Relaxed structures from a DFT study of a free-standing 0.94 nm thick (10-10) film of Ru (P63/mmc); 8 atomic layers, both faces Ru-terminated and cut 0.78 Å above the next layer

They can include metastable forms, forms that only their symmetry keeps from distorting, and reference structures, such as a clean host or a free molecule. Many lattices were held, and may come from another functional.

A film (8 Ru atoms), relaxed in PBEsol:
8
Lattice="2.7087 0 0 0 4.2646 0 0 0 22.8" pbc="T T F"
Ru 0 1.066 7.662
Ru 1.354 3.198 8.296
Ru 1.354 1.066 9.844
Ru 0 3.198 10.587
Ru 0 1.066 12.213
Ru 1.354 3.198 12.956
Ru 1.354 1.066 14.504
Ru 0 3.198 15.138

A film (8 Ru atoms), relaxed in r2SCAN:
8
Lattice="2.7087 0 0 0 4.2646 0 0 0 22.8" pbc="T T F"
Ru 0 1.066 7.616
Ru 1.354 3.198 8.271
Ru 1.354 1.066 9.825
Ru 0 3.198 10.582
Ru 0 1.066 12.218
Ru 1.354 3.198 12.975
Ru 1.354 1.066 14.529
Ru 0 3.198 15.184

A film (8 Ru atoms, net moment 1 μB), relaxed in r2SCAN:
8
Lattice="2.7087 0 0 0 4.2646 0 0 0 22.8" pbc="T T F"
Ru 0 1.066 7.606
Ru 1.354 3.198 8.279
Ru 1.354 1.066 9.821
Ru 0 3.198 10.587
Ru 0 1.066 12.213
Ru 1.354 3.198 12.979
Ru 1.354 1.066 14.521
Ru 0 3.198 15.194
